Relaxed structures from a DFT study of the gas-phase reaction MoOF4 + Si(CH3)(OSiH3)3 → Mo(OSi(OSiH3)3)(CH3)F4; second reactant: a molecular model of a methyl, surface modeled: a low-k organosilicate

They can include metastable forms and fragments. Learned potentials proposed many of the starting structures.

A free molecule (1 C, 4 F, 12 H, 1 Mo, 4 O and 4 Si atoms, singlet), relaxed in ωB97X-D3(BJ):
26
pbc="F F F"
Mo 0.787 1.229 1.581
C 2.774 1.71 1.078
H 2.892 2.61 1.712
H 2.874 1.952 0.015
H 3.441 0.899 1.387
F 0.275 2.394 2.909
F 1.504 0.257 2.95
F 1.404 -0.162 0.346
F 0.479 2.609 0.41
O -0.745 0.374 1.142
Si -1.22 -0.619 -0.14
O -0.731 0.05 -1.519
Si 0.607 0.159 -2.48
H 1.395 -1.093 -2.415
H 0.119 0.373 -3.864
H 1.433 1.319 -2.071
O -0.691 -2.108 0.114
Si 0.594 -2.967 0.693
H 0.12 -4.362 0.861
H 1.715 -2.941 -0.273
H 1.016 -2.427 2.007
O -2.828 -0.598 -0.089
Si -4.033 0.169 -0.911
H -4.104 -0.35 -2.3
H -5.303 -0.108 -0.202
H -3.775 1.631 -0.94
